Relaxed structures: P2/c ScNbO4(110) on P21/c Mg3P2O8(011)

3 cells of ScNbO4(110) on 2 of Mg3P2O8(011), with [001] along [100]; the film is strained by +2.5% and −3.5% in the plane and +0.4% along its normal. The learned potential PET-MAD placed the film on the substrate, for up to three pairs of terminations. DFT then relaxed up to 6 Å on each side of the interface, with the rest of the substrate held and the rest of the film rigid, and the same atoms of each slab alone.

The interface (48 Mg, 30 Nb, 248 O, 32 P and 30 Sc atoms), relaxed in r2SCAN+rVV10:
388
Lattice="5.07 0 0 -1.0412 22.1554 0 0 0 56" pbc="T T F"
O 1.07 3.239 7.028
O 0.55 14.317 7.028
Mg 4.545 2.599 7.957
O 1.568 5.566 7.983
Mg 4.024 13.677 7.957
O 1.047 16.643 7.983
P 1.59 4.057 8.213
P 1.07 15.135 8.213
O 3.035 3.645 8.604
O 2.515 14.723 8.604
O 4.354 0.876 8.765
O 3.833 11.954 8.765
Mg 0.912 6.877 9.134
Mg 0.391 17.954 9.134
O 0.615 3.669 9.376
O 0.095 14.746 9.376
O 4.203 6.221 9.819
O -0.215 8.538 9.822
O 3.682 17.299 9.819
O -0.736 19.616 9.822
O 2.358 8.016 9.853
O 1.837 19.093 9.853
P 4.372 0.793 10.278
P 3.751 7.594 10.345
P 3.851 11.871 10.278
P 3.231 18.672 10.345
Mg 4.024 4.168 10.38
Mg 3.503 15.246 10.38
Mg 1.254 9.693 10.547
Mg 0.734 20.771 10.547
O 0.721 0.405 10.768
O 2.827 10.844 10.828
O 0.2 11.483 10.768
O 2.306 21.922 10.828
O 3.885 2.12 10.951
O 3.365 13.198 10.951
O 2.429 4.826 11.504
O 1.909 15.904 11.504
Mg 2.187 1.356 11.716
Mg 1.667 12.434 11.716
O 3.72 7.566 11.887
O 3.199 18.643 11.887
O -0.015 4.789 12.18
O -0.536 15.867 12.18
O 1.087 9.29 12.489
O 0.566 20.367 12.489
P 1.406 4.385 12.565
P 0.885 15.463 12.565
O 1.443 2.858 12.753
O 0.922 13.936 12.753
Mg 3.578 5.827 12.934
Mg 3.058 16.905 12.934
Mg 4.47 8.615 13.356
Mg 3.949 19.693 13.356
O 2.077 0.481 13.552
O 1.556 11.559 13.552
P 1.579 10.037 13.752
P 1.059 21.115 13.752
O 1.91 5.089 13.853
O 1.39 16.167 13.853
O 2.994 9.629 14.149
O 2.473 20.706 14.149
O 4.352 6.915 14.379
O 3.831 17.992 14.379
Mg 1.313 1.979 14.543
Mg 0.793 13.057 14.543
O 0.553 9.618 14.813
O 0.033 20.695 14.813
O 4.706 1.15 15.331
O 4.185 12.227 15.331
O 0.159 3.511 15.427
O -0.361 14.589 15.427
O 2.789 2.85 15.491
O 2.268 13.928 15.491
P 4.203 2.487 15.929
Mg 1.754 4.662 15.92
P 4.375 6.837 15.912
Mg 4.029 10.2 15.92
P 3.683 13.564 15.929
Mg 1.234 15.739 15.92
P 3.854 17.914 15.912
Mg 3.508 21.278 15.92
O 3.349 5.812 16.414
O 0.719 6.473 16.35
O 2.828 16.89 16.414
O 0.199 17.551 16.35
O 3.872 8.174 16.511
O 3.352 19.251 16.511
O 2.434 10.783 17.028
O 1.914 21.861 17.028
Mg 2.195 7.344 17.298
Mg 1.674 18.422 17.298
O 4.227 2.408 17.462
O 3.706 13.486 17.462
O -0.007 10.772 17.692
O -0.527 21.85 17.692
O 1.598 4.234 17.988
O 1.077 15.312 17.988
P 1.408 10.364 18.09
P 0.887 21.442 18.09
O 1.431 8.842 18.289
O 0.911 19.92 18.289
Mg 4.109 0.708 18.485
Mg 3.588 11.786 18.485
Mg -0.08 3.515 18.877
Mg -0.6 14.593 18.877
O 2.077 6.459 19.074
O 1.556 17.536 19.074
P 2.1 4.937 19.273
P 1.58 16.015 19.273
O 1.911 11.067 19.375
O 1.39 22.144 19.375
O 3.515 4.529 19.67
O 2.994 15.606 19.67
O 4.872 1.815 19.9
O 4.352 12.892 19.9
Mg 1.313 7.957 20.065
Mg 0.793 19.035 20.065
O 1.074 4.517 20.334
O 0.553 15.595 20.334
O 4.706 7.127 20.852
O 0.159 9.489 20.949
O 4.185 18.205 20.852
O -0.361 20.566 20.949
O 2.789 8.828 21.012
O 2.268 19.905 21.012
P 4.895 1.736 21.433
Mg 4.549 5.1 21.442
Mg 1.754 10.639 21.442
P 4.375 12.814 21.433
Mg 4.029 16.178 21.442
Mg 1.234 21.717 21.442
P 4.203 8.464 21.451
P 3.683 19.542 21.451
O 3.869 0.712 21.935
O 1.24 1.373 21.872
O 3.349 11.79 21.935
O 0.719 12.451 21.872
O 4.393 3.073 22.032
O 3.872 14.151 22.032
O 2.955 5.683 22.55
O 2.434 16.761 22.55
Mg 2.715 2.244 22.819
Mg 2.195 13.321 22.819
O 4.227 8.386 22.984
O 3.706 19.464 22.984
O 0.514 5.672 23.214
O -0.007 16.75 23.214
O 1.598 10.211 23.509
O 1.077 21.289 23.509
P 1.929 5.264 23.611
P 1.408 16.341 23.611
O 1.952 3.742 23.81
O 1.431 14.819 23.81
Mg 4.109 6.686 24.007
Mg 3.588 17.764 24.007
Mg -0.098 9.477 24.427
Mg -0.594 20.527 24.428
O 2.604 1.361 24.611
O 2.057 12.45 24.611
P 2.07 10.923 24.801
P 1.561 21.989 24.795
O 2.429 6.005 24.878
O 1.907 17.091 24.874
O 3.487 10.508 25.191
O 2.976 21.545 25.161
O -0.292 7.794 25.52
O -0.748 18.811 25.536
Mg 1.956 2.89 25.68
Mg 1.371 13.974 25.655
O 1.018 10.498 25.841
O 0.499 21.546 25.819
O 0.225 2.131 26.401
O -0.338 13.218 26.432
O 0.761 4.486 26.524
O 0.191 15.582 26.47
O 2.819 14.922 26.64
O 3.392 3.828 26.708
Mg 5.001 0.082 26.846
Mg 2.286 5.681 26.848
Mg 1.753 16.753 26.83
Mg 4.475 11.136 26.915
P 4.84 3.451 27.112
P -0.267 7.759 27.07
P 4.262 14.565 27.075
P -0.747 18.804 27.085
O 3.191 0.585 27.508
O 1.176 7.439 27.506
O 3.791 6.728 27.6
O 3.273 17.802 27.627
O 0.677 18.45 27.578
O 3.832 20.159 27.637
O 4.283 9.095 27.665
O 2.744 11.676 27.747
O 0.868 0.523 28.643
O -0.069 3.35 28.618
O 4.37 14.534 28.586
Mg 2.184 19.37 28.617
Mg 2.627 8.246 28.655
O 0.357 11.63 28.709
P 2.396 0.456 28.766
P 1.865 11.574 28.956
O 1.705 21.211 29.417
Mg 4.287 12.971 29.642
O 2.855 1.626 29.666
Mg 4.848 1.794 29.705
O 2.186 10.234 29.72
O 2.242 12.842 29.815
O 2.296 7.138 30.235
O 2.021 18.927 30.574
O 2.84 4.077 30.886
O 1.591 15.278 30.912
Nb 2.178 5.723 31.381
Nb 1.277 20.682 31.419
O 0.026 12.789 31.484
O 1.831 0.298 31.552
Sc 2.035 17.205 31.583
Sc 2.639 2.228 31.665
Nb 1.668 13.666 31.739
O 4.483 1.416 31.762
O 0.433 5.309 31.774
Sc 2.518 10.058 31.768
O -0.286 19.849 31.813
O 3.79 16.281 31.854
O 3.963 8.722 31.96
O 2.713 11.995 32.049
O 2.272 20.691 33.03
O 2.999 6.094 33.072
O 1.142 9.667 33.131
O 1.316 2.507 33.169
O 2.997 14.131 33.19
O 0.78 17.025 33.151
Sc 4.247 12.496 33.426
O 0.441 14.346 33.524
Nb 4.967 1.246 33.606
Sc 4.727 5.064 33.582
Nb 4.221 15.908 33.57
O 3.76 3.226 33.687
Nb 4.594 8.615 33.685
O 3.102 17.952 33.668
Sc 4.009 19.769 33.653
O 0.448 7.01 33.941
O 3.597 10.567 33.856
O -0.325 21.767 33.955
O 3.299 0.971 34.579
O 1.137 12.009 34.587
O 1.365 4.587 34.793
O 3.017 8.369 34.799
O 0.674 19.301 34.767
O 2.754 15.841 34.911
Nb 2.284 2.985 34.961
Sc 2.168 6.558 35.021
Nb 1.956 10.362 34.962
Nb 1.597 17.657 34.956
Sc 1.443 21.288 34.994
Sc 1.856 14.031 35.063
O 0.703 1.889 35.46
O 0.411 9.313 35.504
O 3.593 12.925 35.546
O 0.092 16.527 35.458
O 3.869 5.457 35.596
O 3.154 20.245 35.603
O 3.054 2.941 36.684
O 2.707 10.326 36.684
O 2.36 17.711 36.684
O 1.134 6.596 36.792
O 0.787 13.981 36.792
O 0.44 21.366 36.792
Sc 4.806 1.927 37.273
Nb 4.638 5.531 37.312
Sc 4.458 9.312 37.273
Nb 4.29 12.916 37.312
Sc 4.111 16.698 37.273
Nb 3.943 20.301 37.312
O 3.959 0.11 37.535
O 0.477 3.901 37.533
O 3.611 7.495 37.535
O 0.13 11.286 37.533
O 3.264 14.88 37.535
O -0.218 18.671 37.533
O 1.472 1.455 38.417
O 3.057 5.247 38.419
O 1.125 8.84 38.417
O 2.71 12.633 38.419
O 0.778 16.225 38.417
O 2.363 20.018 38.419
Nb 2.034 7.211 38.644
Nb 1.687 14.596 38.644
Nb 1.34 21.981 38.644
Sc 2.211 3.43 38.682
Sc 1.864 10.815 38.682
Sc 1.517 18.201 38.682
O 0.467 6.144 39.161
O 0.12 13.529 39.161
O -0.227 20.914 39.161
O 3.964 2.416 39.274
O 3.616 9.802 39.274
O 3.269 17.187 39.274
O 2.796 7.232 40.37
O 2.449 14.617 40.37
O 2.102 22.002 40.37
O 1.223 3.502 40.479
O 0.876 10.887 40.479
O 0.529 18.272 40.479
Nb 4.727 2.437 40.998
Sc 4.548 6.219 40.959
Nb 4.38 9.822 40.998
Sc 4.201 13.604 40.959
Nb 4.033 17.207 40.998
Sc 3.854 20.989 40.959
O 0.566 0.807 41.219
O 3.701 4.401 41.221
O 0.219 8.192 41.219
O 3.354 11.786 41.221
O -0.128 15.577 41.219
O 3.007 19.171 41.221
O 3.147 2.153 42.105
O 1.214 5.746 42.103
O 2.799 9.539 42.105
O 0.867 13.131 42.103
O 2.452 16.924 42.105
O 0.52 20.516 42.103
Nb 2.124 4.117 42.33
Nb 1.777 11.502 42.33
Nb 1.43 18.887 42.33
Sc 2.301 0.336 42.368
Sc 1.954 7.721 42.368
Sc 1.607 15.107 42.368
O 0.556 3.05 42.847
O 0.209 10.435 42.847
O -0.138 17.82 42.847
O 3.706 6.708 42.96
O 3.359 14.093 42.96
O 3.012 21.478 42.96
O 2.907 4.127 44.042
O 2.56 11.512 44.042
O 2.213 18.897 44.042
O 1.282 0.385 44.164
O 0.935 7.77 44.164
O 0.588 15.155 44.164
Sc 4.645 3.107 44.643
Sc 4.298 10.492 44.643
Sc 3.951 17.877 44.643
Nb 4.436 6.722 44.692
Nb 4.089 14.107 44.692
Nb 3.742 21.492 44.692
O 3.763 1.313 44.912
O 0.311 5.117 44.907
O 3.416 8.698 44.912
O -0.036 12.502 44.907
O 3.068 16.083 44.912
O -0.383 19.887 44.907
O 1.296 2.624 45.767
O 2.829 6.428 45.755
O 0.949 10.009 45.767
O 2.482 13.813 45.755
O 0.602 17.395 45.767
O 2.135 21.198 45.755
Nb 2.17 0.971 46.001
Sc 2.073 4.576 45.996
Nb 1.823 8.356 46.001
Sc 1.726 11.961 45.996
Nb 1.475 15.741 46.001
Sc 1.379 19.346 45.996
O 0.51 0.015 46.584
O 3.869 3.726 46.615
O 0.163 7.4 46.584
O 3.522 11.112 46.615
O -0.184 14.786 46.584
O 3.174 18.497 46.615
O 2.817 0.9 47.725
O 2.47 8.285 47.725
O 2.123 15.67 47.725
O 1.376 4.477 47.869
O 1.028 11.862 47.869
O 0.681 19.247 47.869
Sc 4.593 0.319 48.321
Nb 4.733 4.034 48.262
Sc 4.246 7.704 48.321
Nb 4.386 11.419 48.262
Sc 3.899 15.089 48.321
Nb 4.038 18.804 48.262
O 4.164 5.719 48.935
O 3.817 13.104 48.935
O 3.47 20.489 48.935
O 4.823 2.301 49.002
O 4.476 9.686 49.002
O 4.129 17.071 49.002

The strained slab of P2/c ScNbO4(110) alone (30 Nb, 120 O and 30 Sc atoms), relaxed in r2SCAN+rVV10:
180
Lattice="5.07 0 0 -1.0412 22.1554 0 0 0 32" pbc="T T F"
O 1.945 7.338 6.804
O 1.597 14.723 6.804
O 1.25 22.108 6.804
O 2.606 3.921 6.875
O 2.259 11.306 6.875
O 1.912 18.691 6.875
Sc 2.505 1.937 7.475
Nb 2.043 5.608 7.545
Sc 2.158 9.322 7.475
Nb 1.696 12.993 7.545
Sc 1.811 16.707 7.475
Nb 1.349 20.378 7.545
O 0.341 5.161 7.965
O -0.007 12.547 7.965
O -0.354 19.932 7.965
O 4.281 1.372 8.092
O 3.934 8.757 8.092
O 3.587 16.142 8.092
O 1.537 2.228 9.234
O 2.897 5.917 9.194
O 1.19 9.613 9.234
O 2.55 13.302 9.194
O 0.843 16.998 9.234
O 2.203 20.687 9.194
Nb 4.934 1.292 9.816
Sc 4.691 5.071 9.829
Nb 4.587 8.677 9.816
Sc 4.344 12.456 9.829
Nb 4.24 16.062 9.816
Sc 3.997 19.841 9.829
O 3.94 3.218 10.072
O 0.392 7.022 10.062
O 3.593 10.603 10.072
O 0.045 14.407 10.062
O 3.246 17.988 10.072
O -0.302 21.792 10.062
O 3.344 0.943 10.909
O 1.382 4.52 10.91
O 2.997 8.328 10.909
O 1.035 11.905 10.91
O 2.65 15.713 10.909
O 0.687 19.291 10.91
Nb 2.328 2.914 11.127
Nb 1.981 10.299 11.127
Nb 1.634 17.684 11.127
Sc 2.112 6.537 11.174
Sc 1.766 13.922 11.174
Sc 1.418 21.307 11.174
O 0.752 1.876 11.655
O 0.404 9.261 11.655
O 0.057 16.647 11.655
O 3.852 5.518 11.779
O 3.505 12.903 11.779
O 3.158 20.288 11.779
O 3.055 2.938 12.862
O 2.708 10.324 12.862
O 2.361 17.709 12.862
O 1.135 6.594 12.971
O 0.788 13.979 12.971
O 0.441 21.364 12.971
Sc 4.806 1.925 13.452
Nb 4.638 5.529 13.491
Sc 4.459 9.31 13.452
Nb 4.291 12.914 13.491
Sc 4.112 16.695 13.452
Nb 3.944 20.299 13.491
O 3.959 0.108 13.713
O 0.478 3.898 13.712
O 3.612 7.493 13.713
O 0.13 11.284 13.712
O 3.265 14.878 13.713
O -0.217 18.669 13.712
O 1.473 1.453 14.595
O 3.058 5.245 14.598
O 1.125 8.838 14.595
O 2.711 12.63 14.598
O 0.779 16.223 14.595
O 2.364 20.015 14.598
Nb 2.035 7.209 14.823
Nb 1.688 14.594 14.823
Nb 1.341 21.979 14.823
Sc 2.212 3.428 14.86
Sc 1.865 10.813 14.86
Sc 1.518 18.198 14.86
O 0.468 6.142 15.339
O 0.121 13.527 15.339
O -0.226 20.912 15.339
O 3.964 2.414 15.452
O 3.617 9.799 15.452
O 3.27 17.184 15.452
O 2.797 7.23 16.548
O 2.45 14.615 16.548
O 2.103 22 16.548
O 1.224 3.5 16.657
O 0.877 10.885 16.657
O 0.53 18.27 16.657
Sc 4.549 6.216 17.138
Sc 4.202 13.601 17.138
Sc 3.855 20.987 17.138
Nb 4.728 2.435 17.177
Nb 4.381 9.82 17.177
Nb 4.034 17.205 17.177
O 0.567 0.804 17.398
O 3.702 4.399 17.399
O 0.22 8.19 17.398
O 3.355 11.784 17.399
O -0.127 15.575 17.398
O 3.008 19.169 17.399
O 3.147 2.151 18.284
O 1.215 5.744 18.281
O 2.8 9.536 18.284
O 0.868 13.129 18.281
O 2.453 16.922 18.284
O 0.521 20.514 18.281
Sc 2.302 0.334 18.547
Nb 2.125 4.115 18.509
Sc 1.955 7.719 18.547
Nb 1.778 11.5 18.509
Sc 1.608 15.104 18.547
Nb 1.431 18.885 18.509
O 0.557 3.048 19.026
O 0.21 10.433 19.026
O -0.137 17.818 19.026
O 3.707 6.705 19.138
O 3.36 14.091 19.138
O 3.013 21.476 19.138
O 2.908 4.124 20.221
O 2.56 11.51 20.221
O 2.213 18.895 20.221
O 1.283 0.383 20.342
O 0.936 7.768 20.342
O 0.589 15.153 20.342
Sc 4.646 3.105 20.822
Sc 4.299 10.49 20.822
Sc 3.952 17.875 20.822
Nb 4.437 6.72 20.87
Nb 4.09 14.105 20.87
Nb 3.743 21.49 20.87
O 3.764 1.311 21.091
O 0.312 5.115 21.086
O 3.417 8.696 21.091
O -0.035 12.5 21.086
O 3.069 16.081 21.091
O -0.382 19.885 21.086
O 1.297 2.622 21.946
O 2.83 6.426 21.934
O 0.95 10.007 21.946
O 2.483 13.811 21.934
O 0.603 17.393 21.946
O 2.136 21.196 21.934
Nb 2.171 0.969 22.18
Sc 2.074 4.574 22.175
Nb 1.823 8.354 22.18
Sc 1.727 11.959 22.175
Nb 1.476 15.739 22.18
Sc 1.38 19.344 22.175
O 0.511 0.013 22.763
O 3.869 3.724 22.794
O 0.164 7.398 22.763
O 3.523 11.109 22.794
O -0.183 14.783 22.763
O 3.175 18.494 22.794
O 2.818 0.897 23.903
O 2.471 8.283 23.903
O 2.124 15.668 23.903
O 1.377 4.474 24.047
O 1.029 11.86 24.047
O 0.682 19.245 24.047
Nb 4.734 4.032 24.441
Nb 4.386 11.417 24.441
Nb 4.039 18.802 24.441
Sc 4.594 0.317 24.499
Sc 4.247 7.702 24.499
Sc 3.9 15.087 24.499
O 4.165 5.717 25.114
O 3.818 13.102 25.114
O 3.471 20.487 25.114
O 4.824 2.299 25.181
O 4.477 9.684 25.181
O 4.13 17.069 25.181
